Relaxed crystal structures

K2Hg3Ge2Se8 (Aea2), relaxed in r2SCAN:
{"group": "Aea2", "cell": {"a": 20.195, "b": 10.227, "c": 8.714}, "sites": [["K", "8b", 0.1203, 0.208, 0], ["Hg", "4a", 0, 0, 0.3588], ["Hg", "8b", 0.2444, 0.4572, 0.1855], ["Ge", "8b", 0.1336, 0.2131, 0.5016], ["Se", "8b", 0.0337, 0.2333, 0.3548], ["Se", "8b", 0.1228, 0.0207, 0.6526], ["Se", "8b", 0.1321, 0.4064, 0.6531], ["Se", "8b", 0.2274, 0.2092, 0.3491]]}

CsGeTaSe3S2 (P-1), no spin, relaxed in r2SCAN:
{"group": "P-1", "cell": {"a": 7.229, "b": 7.683, "c": 9.533, "alpha": 69.44, "beta": 77.56, "gamma": 74.04}, "sites": [["Cs", "2i", 0.0943, 0.3801, 0.2942], ["Ge", "2i", 0.4782, 0.704, 0.3783], ["Ta", "2i", 0.2616, 0.9693, 0.9959], ["S", "2i", 0.0666, 0.7907, 0.968], ["Se", "2i", 0.1831, 0.8799, 0.2923], ["Se", "2i", 0.2783, 0.124, 0.702], ["Se", "2i", 0.4264, 0.6075, 0.6497], ["S", "2i", 0.431, 0.2274, 0.9924]]}
